Relaxed structures from a DFT study of interstitial H near the interface of SiO2 on Si0.5Ge0.5(001) strained to Si

They can include metastable forms and reference structures, such as a clean host or a free molecule. Learned potentials proposed many of the starting structures, and made any amorphous part.

A periodic cell (Ge44H7O69Si89, charge -1), relaxed in r2SCAN:
209
Lattice="10.8886 0 0 0 10.8886 0 0.5626 0.159 30.5215" pbc="T T T"
O 2.882 8.142 0.128
O 8.393 2.658 0.248
Si 4.412 4.137 0.624
Si 1.707 7.066 0.566
Si 3.951 9.309 0.609
Si 1.332 1.233 0.682
Si 7.524 7.345 0.741
Si 9.163 9.105 0.719
Si 7.295 1.537 0.758
Si 9.46 3.776 0.833
Si 2.812 5.38 1.859
Ge 0.157 8.221 1.943
Ge 5.639 8.218 1.926
Ge 5.738 2.795 2.046
Si 8.326 5.49 1.987
Si 2.822 10.867 1.985
Si 8.297 10.811 2.104
Ge 0.116 2.614 2.163
Ge 4.234 1.374 3.346
Ge 4.225 6.75 3.292
Si 1.549 4.064 3.384
Ge 9.733 6.783 3.415
Si 1.509 9.539 3.416
Si 7.04 4.152 3.469
Si 6.9 9.538 3.471
Ge 9.636 1.25 3.553
Si 2.898 8.163 4.73
Si 2.908 2.751 4.781
Si 8.342 2.753 4.849
Ge 0.191 5.383 4.84
Ge 5.575 5.424 4.826
Si 8.328 8.18 4.786
Ge 0.167 10.794 4.92
Ge 5.553 10.885 4.858
Ge 1.571 1.368 6.218
Ge 6.985 1.381 6.24
Si 4.217 4.069 6.231
Ge 1.593 6.802 6.205
Ge 6.998 6.812 6.217
Si 4.179 9.496 6.209
Si 9.688 4.054 6.251
Si 9.635 9.471 6.266
Si 2.894 5.409 7.637
Si 8.325 5.395 7.614
Ge 0.175 8.155 7.636
Ge 5.601 8.202 7.629
Si 2.865 10.839 7.621
Si 8.314 10.853 7.638
Ge 0.185 2.731 7.661
Ge 5.61 2.759 7.653
Ge 4.209 1.34 9.011
Ge 9.677 6.75 9.027
Si 1.539 9.513 9.043
Si 6.975 9.536 9.05
Ge 9.661 1.335 9.063
Si 1.574 4.068 9.052
Si 7.013 4.081 9.057
Ge 4.232 6.794 9.056
Si 2.919 2.73 10.441
Si 8.328 8.154 10.389
Si 8.335 2.742 10.473
Ge 5.634 5.405 10.471
Ge 11.062 5.37 10.455
Si 2.883 8.194 10.451
Ge 11.056 10.831 10.474
Ge 5.581 10.878 10.45
Ge 1.571 6.767 11.85
Si 9.627 9.465 11.809
Ge 1.598 1.342 11.854
Ge 6.94 1.394 11.879
Si 9.698 4.05 11.888
Si 4.251 4.057 11.865
Ge 7.04 6.801 11.87
Si 4.202 9.552 11.86
Ge 10.988 8.107 13.211
Ge 5.615 8.223 13.207
Si 8.251 10.789 13.164
Ge 11.118 2.718 13.268
Si 2.944 5.397 13.258
Si 8.375 5.4 13.29
Si 2.902 10.874 13.327
Ge 5.588 2.787 13.382
Ge 9.647 1.228 14.482
Ge 4.309 6.816 14.637
Si 1.497 9.424 14.56
Si 1.645 4.059 14.673
Si 6.951 9.524 14.666
Ge 4.202 1.384 14.836
Si 7.05 4.141 14.752
Ge 9.682 6.76 14.763
Si 8.415 2.635 15.938
Si 10.971 10.708 15.856
Si 2.838 8.136 15.968
Ge 11.172 5.369 16.102
Si 8.294 8.21 16.072
Ge 5.847 5.691 16.157
Ge 5.657 10.871 16.172
Si 3.07 2.981 16.265
O 1.095 0.886 16.576
Si 10.099 3.595 17.235
Si 4.005 9.589 17.34
Si 9.475 9.726 17.348
Si 7.362 1.155 17.409
Si 4.305 4.56 17.442
Si 1.882 6.55 17.42
Si 0.813 1.988 17.737
O 2.311 2.636 17.729
Ge 6.977 7.196 17.792
O 3.119 5.605 17.935
O 8.447 10.898 17.882
H 3.075 10.556 17.986
H 9.63 3.995 18.57
O 6.898 2.026 18.679
O 5.112 3.957 18.703
O 1.157 7.186 18.728
O 10.046 8.93 18.659
Si 5.37 8.603 18.904
O 11.195 1.193 19.045
O 9.633 6.387 19.436
Si 10.668 7.642 19.439
Si 6.403 3.346 19.506
O 7.606 4.474 19.461
Si 8.048 6.021 19.663
O 5.871 9.945 19.712
O 4.831 7.541 20.031
Si 10.843 1.229 20.631
H 3.885 3.576 20.847
O 9.235 1.125 20.917
O 11.031 8.118 20.934
O 6.044 2.928 20.973
O 4.526 0.925 21.21
O 0.552 2.601 21.189
O 7.774 6.424 21.22
Si 5.49 10.548 21.201
O 0.612 10.766 21.255
Si 4.556 7.727 21.63
Si 4.459 2.529 21.733
O 3.064 7.174 21.911
Si 10.846 9.422 21.878
O 6.923 10.886 21.874
O 1.662 4.825 21.963
O 4.749 9.301 21.97
Si 8.491 0.222 22.057
O 9.251 9.667 22.064
Si 1.521 3.219 22.354
O 2.874 2.392 22.477
O 5.597 6.869 22.519
Si 7.069 6.228 22.677
Si 2.391 5.992 22.8
O 7.036 4.679 23.13
O 5.196 2.693 23.232
O 0.676 9.153 23.29
O 8.746 0.907 23.497
O 3.584 5.287 23.623
O 0.662 3.18 23.741
O 7.837 7.058 23.848
O 1.404 6.69 23.879
Si 6.24 3.577 24.035
Si 0.733 8.034 24.447
H 1.034 2.669 24.461
Si 8.111 1.244 24.931
O 7.266 2.612 24.855
O 10.145 7.669 24.935
O 5.457 4.435 25.191
Si 4.006 5.126 25.155
Si 8.642 7.241 25.233
O 7.202 10.862 25.43
O 1.526 8.642 25.707
O 2.854 4.22 25.844
O 4.082 6.588 25.852
O 9.362 1.465 25.951
O 8.664 5.831 26.053
O 8.019 8.424 26.166
O 5.489 8.846 26.204
Si 6.924 9.593 26.401
H 2.894 10.647 26.412
O 0.825 2.657 26.607
Si 4.603 7.676 26.914
Si 2.22 9.447 26.916
Si 10.203 2.234 27.082
Si 2.091 3.562 27.08
O 9.432 3.615 27.465
Si 8.989 5.181 27.494
O 3.323 8.429 27.577
O 3.14 2.611 27.868
O 5.301 4.173 27.931
O 6.955 10.187 27.922
O 5.489 6.859 28.021
O 1.108 9.917 28.011
O 1.622 4.749 28.067
O 5.42 1.465 28.247
O 10.2 6.038 28.194
O 10.389 1.175 28.312
O 7.644 5.298 28.386
Si 4.599 2.83 28.518
Si 6.056 5.455 28.599
Si 6.19 0.239 28.984
Si 0.603 5.525 29.035
Si 11.057 10.759 29.02
O 9.944 9.76 29.669
O 1.438 6.712 29.76
H 7.783 7.267 29.835
O 5.123 10.219 29.809
O 7.267 0.915 29.978
O 4.474 3.116 30.114
O 10.937 4.477 30.126
H 2.476 2.327 30.245
O 5.762 5.4 30.206
O 1.006 0.337 30.323

A periodic cell (Ge44H7O69Si89, charge -1), relaxed in r2SCAN:
209
Lattice="10.8886 0 0 0 10.8886 0 0.5626 0.159 30.5215" pbc="T T T"
O 2.864 8.116 0.128
O 8.383 2.633 0.236
Si 4.399 4.128 0.634
Si 1.686 7.048 0.579
Si 3.928 9.284 0.621
Si 1.31 1.214 0.699
Si 7.503 7.321 0.734
Si 9.134 9.087 0.717
Si 7.277 1.521 0.756
Si 9.457 3.747 0.816
Si 2.794 5.361 1.865
Ge 0.133 8.204 1.941
Ge 5.622 8.191 1.925
Ge 5.723 2.774 2.044
Si 8.319 5.463 1.967
Si 2.798 10.836 1.991
Si 8.273 10.789 2.102
Ge 0.102 2.6 2.17
Ge 4.218 1.347 3.34
Ge 4.211 6.723 3.294
Si 1.536 4.042 3.389
Ge 9.717 6.755 3.406
Si 1.49 9.508 3.421
Ge 9.621 1.222 3.546
Si 7.036 4.124 3.458
Si 6.882 9.511 3.469
Si 2.881 8.129 4.73
Si 2.892 2.718 4.776
Si 8.326 2.72 4.842
Ge 0.173 5.357 4.837
Ge 5.564 5.388 4.816
Si 8.309 8.147 4.778
Ge 0.146 10.764 4.916
Ge 5.534 10.855 4.853
Ge 1.556 1.332 6.211
Ge 6.97 1.345 6.233
Si 4.205 4.031 6.222
Si 9.672 4.018 6.242
Ge 1.577 6.768 6.203
Ge 6.984 6.772 6.206
Si 4.165 9.459 6.203
Si 9.619 9.433 6.259
Ge 0.167 2.692 7.649
Ge 5.591 2.717 7.646
Si 2.88 5.368 7.627
Si 8.308 5.353 7.604
Ge 0.155 8.116 7.631
Ge 5.588 8.156 7.615
Si 2.847 10.797 7.61
Si 8.298 10.812 7.629
Ge 4.194 1.289 9
Si 1.56 4.023 9.038
Si 6.995 4.038 9.046
Ge 9.661 6.703 9.017
Ge 4.218 6.751 9.044
Si 1.525 9.471 9.034
Si 6.968 9.48 9.034
Ge 9.648 1.292 9.05
Si 2.899 2.678 10.425
Ge 11.047 5.322 10.44
Si 2.865 8.145 10.439
Si 8.321 8.105 10.386
Ge 5.561 10.806 10.423
Si 8.314 2.69 10.457
Ge 5.619 5.363 10.459
Ge 11.043 10.788 10.463
Ge 1.583 1.295 11.848
Ge 6.924 1.31 11.837
Si 4.232 4.004 11.838
Ge 1.553 6.718 11.836
Si 9.636 9.41 11.803
Si 9.676 4.004 11.865
Ge 7.021 6.757 11.862
Si 4.184 9.495 11.852
Si 8.237 10.718 13.137
Ge 11.087 2.669 13.249
Si 2.925 5.344 13.233
Ge 10.998 8.061 13.223
Ge 5.59 8.166 13.21
Ge 5.562 2.694 13.314
Si 8.362 5.353 13.272
Si 2.886 10.817 13.319
Ge 9.634 1.155 14.454
Si 1.607 4.02 14.646
Ge 4.297 6.729 14.63
Si 1.527 9.362 14.592
Si 7.021 4.025 14.659
Si 6.953 9.458 14.655
Ge 4.186 1.331 14.815
Ge 9.644 6.739 14.756
Si 10.932 10.624 15.838
Si 8.402 2.587 15.887
Si 2.908 8.095 16.012
Ge 11.157 5.362 16.073
Ge 5.858 5.538 16.068
Si 8.195 8.097 16.11
Ge 5.669 10.834 16.132
Si 3.018 2.925 16.228
O 0.998 0.82 16.606
Si 10.051 3.597 17.184
Si 9.402 9.655 17.315
Si 7.35 1.137 17.377
Si 4.252 4.513 17.363
Si 1.862 6.531 17.421
Si 4.114 9.543 17.386
Si 0.744 1.979 17.705
O 2.252 2.595 17.692
Ge 6.741 7.096 17.729
H 3.114 10.552 17.848
O 3.09 5.557 17.914
O 8.451 10.898 17.862
H 9.537 3.989 18.509
O 10.031 8.916 18.638
O 6.862 1.99 18.68
O 5.008 3.903 18.676
O 1.113 7.126 18.746
O 11.154 1.261 19.069
Si 5.48 8.872 19.142
H 6.955 9.136 19.265
Si 6.315 3.321 19.425
O 9.563 6.383 19.437
Si 10.617 7.622 19.427
O 7.5 4.43 19.551
Si 7.957 6.018 19.612
O 5.024 10.268 19.994
O 5.022 7.681 20.222
Si 10.852 1.293 20.646
O 5.817 2.885 20.896
O 10.971 8.152 20.924
O 9.255 1.251 20.988
O 0.626 2.65 21.21
O 7.751 6.394 21.212
O 0.603 10.813 21.249
O 3.235 3.123 21.511
Si 5.356 10.547 21.532
O 6.921 10.936 21.716
Si 4.679 7.724 21.797
Si 4.645 2.474 21.923
Si 10.816 9.467 21.853
O 4.454 0.882 22.045
O 1.544 5.047 21.953
O 3.133 7.269 22.007
Si 8.46 0.299 22.05
Si 1.742 3.424 22.076
O 9.234 9.761 22.087
O 4.963 9.215 22.383
O 5.613 6.706 22.645
Si 7.148 6.204 22.695
Si 2.354 6.132 22.843
O 7.183 4.656 23.214
O 0.643 9.215 23.271
O 5.139 2.943 23.385
O 8.572 1.012 23.499
O 1.526 2.883 23.585
O 3.463 5.286 23.667
O 7.943 7.081 23.815
O 1.379 6.799 23.94
Si 6.286 3.722 24.191
H 2.062 3.256 24.292
Si 0.724 8.166 24.482
Si 8.034 1.27 24.986
O 7.178 2.649 25.014
O 10.16 7.804 25.041
O 5.48 4.669 25.241
Si 3.952 5.196 25.19
Si 8.664 7.286 25.244
O 7.133 10.873 25.45
O 1.571 8.819 25.678
O 2.877 4.153 25.84
O 9.326 1.469 25.949
O 3.907 6.644 25.893
O 8.703 5.859 26.034
O 7.95 8.425 26.158
O 5.424 8.845 26.21
Si 6.859 9.59 26.412
H 2.928 10.759 26.545
O 0.783 2.68 26.623
Si 4.521 7.705 26.947
Si 2.215 9.549 26.962
Si 10.166 2.244 27.086
Si 2.06 3.553 27.098
O 9.38 3.626 27.442
Si 8.963 5.197 27.487
O 3.274 8.489 27.627
O 3.093 2.605 27.902
O 5.257 4.152 27.926
O 6.908 10.172 27.931
O 1.61 4.795 28.02
O 5.407 6.843 28.012
O 1.058 9.964 28.02
O 5.375 1.448 28.248
O 10.165 6.032 28.22
O 10.328 1.193 28.32
O 7.588 5.323 28.326
Si 4.562 2.814 28.537
Si 6.005 5.447 28.585
Si 6.15 0.23 28.998
Si 0.584 5.514 29.036
Si 10.997 10.781 29.04
O 9.896 9.758 29.666
O 1.413 6.692 29.772
H 7.759 7.249 29.827
O 5.09 10.207 29.82
O 7.239 0.913 29.969
O 4.454 3.103 30.127
O 10.942 4.417 30.091
O 5.74 5.383 30.193
O 0.936 0.353 30.345
H 2.472 2.283 30.253

A periodic cell (Ge44H7O69Si89, charge +1), relaxed in HSE06:
209
Lattice="10.8886 0 0 0 10.8886 0 0.5626 0.159 30.5215" pbc="T T T"
O 2.87 8.146 0.16
O 8.37 2.666 0.283
Si 4.381 4.131 0.64
Si 1.703 7.072 0.608
Si 3.936 9.307 0.647
Si 1.311 1.203 0.702
Si 7.28 1.535 0.778
Si 7.5 7.332 0.78
Si 9.14 9.08 0.756
Si 9.439 3.769 0.88
Si 2.801 5.387 1.884
Si 8.299 5.483 2.018
Ge 0.135 8.214 1.972
Ge 5.621 8.215 1.954
Si 2.799 10.857 2.013
Ge 5.702 2.778 2.052
Si 8.278 10.805 2.114
Ge 0.114 2.607 2.181
Ge 4.2 6.758 3.312
Ge 4.202 1.375 3.361
Si 1.53 4.072 3.395
Ge 9.704 6.782 3.434
Si 1.479 9.54 3.435
Si 7 4.147 3.472
Si 6.876 9.547 3.483
Ge 9.614 1.249 3.558
Si 2.868 8.169 4.738
Si 2.882 2.761 4.786
Si 8.311 2.757 4.84
Ge 0.164 5.384 4.845
Ge 5.544 5.427 4.829
Si 8.301 8.19 4.786
Ge 0.135 10.797 4.929
Ge 5.522 10.891 4.863
Ge 1.538 1.379 6.211
Ge 6.953 1.391 6.233
Si 4.182 4.082 6.23
Si 9.649 4.062 6.242
Ge 1.559 6.81 6.202
Ge 6.965 6.822 6.205
Si 4.142 9.507 6.206
Si 9.597 9.48 6.267
Ge 0.147 2.742 7.644
Ge 5.578 2.774 7.64
Si 2.859 5.421 7.627
Si 8.288 5.408 7.595
Ge 0.141 8.166 7.624
Ge 5.568 8.212 7.608
Si 2.827 10.851 7.608
Si 8.277 10.866 7.626
Ge 4.164 1.362 8.988
Ge 9.621 1.353 9.041
Si 1.534 4.082 9.028
Si 6.974 4.104 9.036
Ge 4.192 6.817 9.033
Ge 9.633 6.768 9.004
Si 1.497 9.533 9.024
Si 6.933 9.551 9.024
Si 2.87 2.749 10.415
Si 8.297 2.768 10.438
Ge 5.586 5.427 10.441
Ge 11.018 5.386 10.418
Si 2.847 8.22 10.421
Si 8.286 8.18 10.357
Ge 5.535 10.894 10.413
Ge 11.013 10.853 10.45
Ge 1.549 1.367 11.828
Ge 6.891 1.417 11.822
Si 4.198 4.081 11.827
Si 9.659 4.068 11.848
Ge 1.524 6.794 11.798
Ge 6.992 6.829 11.826
Si 9.578 9.491 11.777
Si 4.147 9.591 11.828
Si 8.212 10.839 13.116
Ge 11.06 2.737 13.24
Si 2.864 5.405 13.204
Si 8.332 5.428 13.221
Ge 10.959 8.143 13.159
Ge 5.575 8.264 13.158
Ge 5.531 2.792 13.319
Si 2.848 10.905 13.302
Ge 9.587 1.26 14.47
Ge 4.187 6.894 14.539
Si 1.428 9.475 14.531
Si 1.573 4.085 14.638
Si 7.021 4.132 14.642
Si 6.87 9.611 14.608
Ge 9.658 6.771 14.677
Ge 4.142 1.428 14.802
Si 10.915 10.755 15.849
Si 8.362 2.679 15.915
Si 2.762 8.192 15.937
Si 8.341 8.326 15.921
Ge 5.736 5.646 15.969
Ge 11.112 5.403 16.065
Si 2.992 3.014 16.221
Ge 5.601 10.942 16.162
O 1.04 0.933 16.562
Si 10.04 3.64 17.218
Ge 6.645 7.451 17.251
Si 3.906 9.68 17.3
Si 7.309 1.227 17.405
Si 4.205 4.621 17.36
Si 1.806 6.604 17.369
Si 9.421 9.797 17.361
Si 0.767 2.034 17.721
O 2.26 2.685 17.704
O 3.06 5.679 17.881
O 8.38 10.96 17.886
H 2.992 10.635 17.98
H 9.546 4.058 18.54
O 5.044 4.06 18.633
O 6.85 2.122 18.688
O 1.082 7.239 18.676
O 9.938 8.949 18.66
Si 5.241 8.634 18.846
O 11.197 1.226 19.042
Si 6.332 3.477 19.41
Si 10.633 7.704 19.44
O 7.52 4.596 19.5
O 9.603 6.437 19.511
H 7.237 7.037 19.458
O 5.941 9.864 19.667
Si 8.134 5.999 20.046
O 4.768 7.543 19.956
Si 10.955 1.275 20.64
O 5.852 3.108 20.888
O 11.075 8.206 20.904
O 9.374 1.233 21.026
O 0.718 2.65 21.133
Si 5.692 10.4 21.191
O 4.678 0.76 21.254
O 0.737 10.821 21.265
O 3.29 2.938 21.538
Si 4.677 7.629 21.588
Si 4.742 2.305 21.746
O 8.159 6.048 21.652
O 7.091 10.909 21.764
O 1.679 4.982 21.902
Si 10.964 9.48 21.896
O 3.169 7.242 21.991
O 5.055 9.15 22.006
Si 8.624 0.29 22.121
Si 1.819 3.361 22.068
O 9.386 9.754 22.135
O 5.711 6.606 22.271
Si 2.416 6.082 22.829
Si 7.089 6.015 22.874
O 5.242 2.417 23.276
O 6.928 4.486 23.349
O 0.788 9.165 23.296
O 8.705 0.983 23.563
O 1.51 2.837 23.555
O 3.552 5.264 23.639
O 1.406 6.718 23.902
O 7.579 6.943 24.093
Si 6.142 3.374 24.223
H 1.874 3.275 24.33
Si 0.661 8.04 24.45
O 10.011 7.672 24.697
Si 8.105 1.152 25.048
O 7.147 2.45 25.069
Si 3.889 5.073 25.198
O 5.203 4.157 25.27
Si 8.617 7.188 25.314
O 7.27 10.704 25.445
O 2.622 4.264 25.805
O 1.313 8.574 25.807
O 4.116 6.514 25.866
O 9.35 1.419 26.035
O 8.802 5.773 26.083
O 5.519 8.761 26.236
O 8.065 8.338 26.315
H 2.796 10.56 26.315
Si 6.945 9.502 26.486
O 0.771 2.648 26.703
Si 4.588 7.628 26.941
Si 2.141 9.399 26.927
Si 2.032 3.553 27.133
Si 10.171 2.196 27.18
O 3.277 8.381 27.518
O 9.381 3.57 27.55
Si 9.015 5.152 27.56
O 3.186 2.637 27.782
O 5.359 4.154 27.959
O 6.923 10.172 27.961
O 5.433 6.829 28.076
O 1.122 9.919 28.073
O 1.651 4.723 28.161
O 10.227 6.001 28.243
O 5.4 1.457 28.288
O 10.36 1.131 28.388
O 7.646 5.36 28.383
Si 4.602 2.837 28.527
Si 6.063 5.449 28.645
Si 6.169 0.235 29.027
Si 0.618 5.512 29.108
Si 11.035 10.715 29.086
O 9.927 9.697 29.696
O 1.444 6.711 29.803
H 7.763 7.261 29.874
O 5.108 10.22 29.851
O 7.259 0.915 29.995
O 4.393 3.156 30.104
H 2.454 2.235 30.206
O 10.934 4.478 30.192
O 5.782 5.373 30.244
O 0.95 0.288 30.406

A periodic cell (Ge44H7O69Si89, net moment 1 μB), relaxed in HSE06:
209
Lattice="10.8886 0 0 0 10.8886 0 0.5626 0.159 30.5215" pbc="T T T"
O 2.868 8.151 0.157
O 8.36 2.671 0.281
Si 4.378 4.116 0.636
Si 1.706 7.073 0.609
Si 3.935 9.311 0.646
Si 1.306 1.201 0.694
Si 7.277 1.531 0.776
Si 7.493 7.332 0.783
Si 9.141 9.07 0.756
Si 9.424 3.77 0.897
Si 2.801 5.383 1.877
Si 8.284 5.484 2.027
Ge 0.133 8.207 1.974
Ge 5.615 8.218 1.955
Si 2.794 10.862 2.009
Ge 5.693 2.768 2.051
Si 8.277 10.803 2.107
Ge 0.105 2.6 2.178
Ge 4.19 6.76 3.308
Ge 4.192 1.375 3.365
Si 1.521 4.074 3.387
Ge 9.694 6.785 3.437
Si 1.471 9.544 3.431
Si 6.981 4.148 3.473
Si 6.871 9.554 3.478
Ge 9.604 1.249 3.558
Si 2.858 8.173 4.734
Si 2.871 2.768 4.782
Si 8.299 2.761 4.837
Ge 0.158 5.387 4.842
Ge 5.53 5.432 4.829
Si 8.292 8.199 4.784
Ge 0.126 10.801 4.927
Ge 5.517 10.895 4.863
Ge 1.524 1.39 6.206
Ge 6.942 1.401 6.234
Si 4.166 4.09 6.23
Si 9.637 4.069 6.236
Ge 1.548 6.819 6.2
Ge 6.95 6.834 6.197
Si 4.133 9.512 6.201
Si 9.586 9.489 6.266
Ge 5.564 2.786 7.638
Ge 11.022 2.752 7.64
Si 2.846 5.433 7.627
Si 8.274 5.422 7.581
Ge 5.556 8.222 7.607
Ge 11.016 8.176 7.622
Si 2.817 10.862 7.597
Si 8.267 10.878 7.626
Ge 4.149 1.372 8.98
Ge 9.607 1.37 9.041
Si 1.516 4.096 9.025
Si 6.959 4.127 9.024
Ge 4.18 6.83 9.033
Ge 9.611 6.779 8.995
Si 1.486 9.549 9.014
Si 6.92 9.564 9.022
Si 2.857 2.762 10.405
Si 8.281 2.796 10.426
Ge 5.578 5.445 10.442
Ge 10.995 5.402 10.409
Si 2.832 8.24 10.413
Si 8.273 8.193 10.356
Ge 5.52 10.908 10.407
Ge 11.006 10.869 10.442
Ge 1.538 1.385 11.825
Ge 6.872 1.452 11.798
Si 4.18 4.096 11.817
Si 9.638 4.092 11.848
Ge 1.495 6.816 11.777
Ge 6.974 6.855 11.832
Si 9.568 9.513 11.768
Si 4.132 9.607 11.825
Si 8.188 10.871 13.078
Ge 11.045 2.756 13.233
Si 2.839 5.434 13.172
Si 8.316 5.454 13.23
Ge 10.947 8.165 13.156
Ge 5.55 8.288 13.164
Ge 5.514 2.81 13.311
Si 2.838 10.925 13.301
Ge 9.572 1.268 14.449
Ge 4.172 6.878 14.518
Si 1.426 9.49 14.535
Si 1.561 4.112 14.62
Si 6.985 4.159 14.642
Si 6.878 9.651 14.577
Ge 9.629 6.825 14.682
Ge 4.134 1.443 14.807
Si 10.894 10.763 15.841
Si 8.35 2.703 15.883
Ge 5.717 5.695 15.946
Si 2.777 8.2 15.925
Si 8.27 8.359 15.908
Ge 11.093 5.43 16.041
Si 2.98 3.043 16.213
Ge 5.606 10.956 16.156
O 1.007 0.961 16.545
Si 10.013 3.671 17.199
Si 4.21 4.649 17.34
Si 3.982 9.622 17.308
Si 9.386 9.802 17.338
Si 7.312 1.267 17.395
Si 1.795 6.619 17.351
Ge 6.846 7.253 17.378
Si 0.741 2.06 17.704
O 2.232 2.71 17.687
O 8.387 0.114 17.879
O 3.043 5.689 17.868
H 3.057 10.553 18.017
H 9.486 4.107 18.504
O 5.033 4.087 18.629
O 9.913 8.96 18.645
O 6.887 2.2 18.671
O 1.045 7.236 18.655
Si 5.37 8.53 18.793
O 11.196 1.247 19.035
Si 6.332 3.536 19.409
Si 10.61 7.721 19.432
O 7.475 4.692 19.56
O 9.585 6.465 19.593
O 6.015 9.799 19.633
O 4.795 7.508 19.939
H 7.259 7.186 20.011
Si 8.14 6.038 20.209
Si 10.964 1.297 20.629
O 5.847 3.107 20.878
O 11.1 8.247 20.879
O 9.388 1.257 21.032
O 0.728 2.673 21.122
Si 5.737 10.362 21.133
O 4.71 0.719 21.186
O 0.753 10.854 21.275
O 3.3 2.878 21.552
Si 4.755 7.597 21.561
Si 4.763 2.253 21.714
O 7.111 10.918 21.733
O 8.288 5.846 21.814
O 1.742 4.979 21.882
Si 10.982 9.503 21.884
O 3.247 7.231 22.006
O 5.132 9.118 21.986
Si 8.633 0.304 22.109
Si 1.841 3.357 22.058
O 9.405 9.774 22.14
O 5.793 6.568 22.246
Si 2.466 6.079 22.815
Si 7.122 5.948 22.933
O 5.264 2.328 23.252
O 0.794 9.167 23.29
O 6.865 4.455 23.468
O 8.691 0.993 23.56
O 1.504 2.858 23.551
O 3.578 5.249 23.651
O 1.435 6.717 23.873
O 7.571 6.917 24.145
H 1.837 3.32 24.324
Si 6.09 3.287 24.258
Si 0.676 8.027 24.427
O 10.03 7.647 24.696
Si 8.105 1.12 25.05
O 7.102 2.38 25.119
Si 3.871 5.03 25.21
O 5.092 3.996 25.306
Si 8.642 7.162 25.329
O 7.313 10.645 25.443
O 2.549 4.31 25.815
O 1.328 8.555 25.791
O 4.178 6.454 25.885
O 9.352 1.408 26.032
O 8.837 5.741 26.089
O 5.549 8.725 26.244
H 2.817 10.533 26.318
O 8.101 8.302 26.354
Si 6.976 9.464 26.497
O 0.774 2.625 26.716
Si 4.615 7.594 26.945
Si 2.156 9.369 26.916
Si 2.025 3.545 27.139
Si 10.172 2.172 27.184
O 3.291 8.343 27.499
O 9.39 3.546 27.572
Si 9.037 5.132 27.569
O 3.215 2.642 27.738
O 5.399 4.146 27.962
O 6.933 10.157 27.963
O 5.453 6.82 28.103
O 1.136 9.889 28.065
O 1.659 4.677 28.213
O 10.252 5.986 28.239
O 5.408 1.447 28.278
O 10.362 1.097 28.382
O 7.674 5.357 28.396
Si 4.619 2.834 28.509
Si 6.091 5.439 28.66
Si 6.175 0.227 29.021
Si 0.627 5.503 29.127
Si 11.049 10.687 29.079
O 9.94 9.672 29.692
O 1.455 6.713 29.797
O 5.109 10.219 29.845
H 7.758 7.267 29.874
O 7.263 0.912 29.988
O 4.387 3.155 30.083
H 2.443 2.238 30.197
O 10.922 4.499 30.221
O 5.802 5.355 30.256
O 0.966 0.271 30.391
